Relaxed surfaces of Nb4MoSn2Si (I4/mcm)

Miller indices refer to the conventional cell with roughly a = 10.6 Å, c = 5.1 Å. A slab's termination, or an adsorbate's site, needn't be the most stable one. Unless it was free, the lattice is the bulk crystal's, which may come from another functional.

A (100) slab (4 Mo, 16 Nb, 4 Si and 8 Sn atoms), relaxed in RPBE:
32
Lattice="5.1539 0 0 0 10.6409 0 0 0 24.5916" pbc="T T F"
Nb 0 0.805 7.747
Sn 0 3.639 7.69
Sn 2.577 7.002 7.69
Nb 2.577 9.836 7.747
Nb 2.577 2.152 8.807
Nb 0 8.489 8.807
Mo 1.288 5.32 9.629
Mo 3.865 5.32 9.629
Si 1.288 0 9.82
Si 3.865 0 9.82
Nb 0 2.298 10.372
Nb 2.577 8.343 10.372
Sn 2.577 3.523 11.355
Sn 0 7.118 11.355
Nb 2.577 0.778 11.983
Nb 0 9.863 11.983
Nb 0 4.542 12.608
Nb 2.577 6.099 12.608
Sn 0 1.798 13.237
Sn 2.577 8.843 13.237
Nb 2.577 3.022 14.219
Nb 0 7.619 14.219
Si 1.288 5.32 14.772
Si 3.865 5.32 14.772
Mo 1.288 0 14.963
Mo 3.865 0 14.963
Nb 0 3.169 15.784
Nb 2.577 7.472 15.784
Nb 2.577 4.516 16.845
Nb 0 6.125 16.845
Sn 2.577 1.682 16.901
Sn 0 8.959 16.901

A (100) slab with H added as an adsorbate (1 H, 8 Mo, 32 Nb, 8 Si and 16 Sn atoms), relaxed in RPBE with the first 32 atoms held:
65
Lattice="10.3077 0 0 0 10.6409 0 0 0 24.5916" pbc="T T F"
Sn 0 3.639 6.44
Sn 5.154 3.639 6.44
Sn 2.577 7.002 6.44
Sn 7.731 7.002 6.44
Nb 0 0.805 6.497
Nb 5.154 0.805 6.497
Nb 2.577 9.836 6.497
Nb 7.731 9.836 6.497
Nb 2.577 2.152 7.557
Nb 7.731 2.152 7.557
Nb 0 8.489 7.557
Nb 5.154 8.489 7.557
Mo 1.288 5.32 8.379
Mo 3.865 5.32 8.379
Mo 6.442 5.32 8.379
Mo 9.019 5.32 8.379
Si 1.288 0 8.57
Si 3.865 0 8.57
Si 6.442 0 8.57
Si 9.019 0 8.57
Nb 0 2.298 9.122
Nb 5.154 2.298 9.122
Nb 2.577 8.343 9.122
Nb 7.731 8.343 9.122
Sn 2.577 3.523 10.105
Sn 7.731 3.523 10.105
Sn 0 7.118 10.105
Sn 5.154 7.118 10.105
Nb 2.577 0.778 10.733
Nb 7.731 0.778 10.733
Nb 0 9.863 10.733
Nb 5.154 9.863 10.733
Nb 5.149 4.542 11.363
Nb 10.302 4.545 11.378
Nb 2.582 6.096 11.378
Nb 7.735 6.099 11.363
Sn 0.006 1.79 11.987
Sn 5.156 1.796 11.985
Sn 7.729 8.845 11.985
Sn 2.571 8.851 11.987
Nb 2.575 3.033 12.953
Nb 7.746 3.029 12.965
Nb 0.002 7.608 12.953
Nb 5.138 7.612 12.965
Si 1.288 5.32 13.54
Si 6.442 5.32 13.51
Si 3.86 5.306 13.556
Si 9.025 5.335 13.556
Mo 1.288 0 13.741
Mo 3.858 0.011 13.723
Mo 6.442 0 13.718
Mo 9.026 10.63 13.723
Nb 0.006 3.16 14.529
Nb 5.19 3.165 14.524
Nb 2.571 7.481 14.529
Nb 7.695 7.476 14.524
Sn 2.603 1.738 15.645
Sn 7.749 1.677 15.648
Nb 7.7 4.508 15.602
Nb 5.185 6.133 15.602
Sn 10.282 8.903 15.645
Sn 5.136 8.964 15.648
Nb 2.54 4.586 15.675
Nb 0.037 6.055 15.675
H 1.288 5.32 16.97

A (100) slab with H added as an adsorbate (1 H, 8 Mo, 32 Nb, 8 Si and 16 Sn atoms), relaxed in RPBE with the first 32 atoms held:
65
Lattice="10.3077 0 0 0 10.6409 0 0 0 24.5916" pbc="T T F"
Sn 0 3.639 6.44
Sn 5.154 3.639 6.44
Sn 2.577 7.002 6.44
Sn 7.731 7.002 6.44
Nb 0 0.805 6.497
Nb 5.154 0.805 6.497
Nb 2.577 9.836 6.497
Nb 7.731 9.836 6.497
Nb 2.577 2.152 7.557
Nb 7.731 2.152 7.557
Nb 0 8.489 7.557
Nb 5.154 8.489 7.557
Mo 1.288 5.32 8.379
Mo 3.865 5.32 8.379
Mo 6.442 5.32 8.379
Mo 9.019 5.32 8.379
Si 1.288 0 8.57
Si 3.865 0 8.57
Si 6.442 0 8.57
Si 9.019 0 8.57
Nb 0 2.298 9.122
Nb 5.154 2.298 9.122
Nb 2.577 8.343 9.122
Nb 7.731 8.343 9.122
Sn 2.577 3.523 10.105
Sn 7.731 3.523 10.105
Sn 0 7.118 10.105
Sn 5.154 7.118 10.105
Nb 2.577 0.778 10.733
Nb 7.731 0.778 10.733
Nb 0 9.863 10.733
Nb 5.154 9.863 10.733
Nb 5.153 4.539 11.36
Nb 10.302 4.538 11.372
Nb 2.581 6.095 11.356
Nb 7.74 6.096 11.363
Sn 0.004 1.793 11.991
Sn 5.154 1.793 11.998
Sn 2.566 8.84 11.98
Sn 7.729 8.844 11.988
Nb 2.569 3.027 12.972
Nb 7.734 3.025 12.984
Nb 5.144 7.624 12.965
Nb 10.296 7.616 12.968
Si 1.294 5.336 13.507
Si 3.865 5.324 13.527
Si 6.439 5.339 13.51
Si 9.016 5.317 13.55
Mo 1.353 0.038 13.73
Mo 3.818 0.008 13.716
Mo 6.502 0.032 13.726
Mo 8.963 0.05 13.722
Nb 5.18 3.193 14.538
Nb 2.574 7.481 14.538
Nb 7.711 7.48 14.541
Nb 0.039 3.169 14.566
Nb 2.57 4.536 15.603
Nb 7.665 4.542 15.611
Nb 5.151 6.139 15.597
Nb 0.022 6.163 15.596
Sn 5.155 8.981 15.629
Sn 10.293 8.989 15.616
Sn 2.648 1.706 15.673
Sn 7.732 1.718 15.693
H 0.564 4.301 16.206
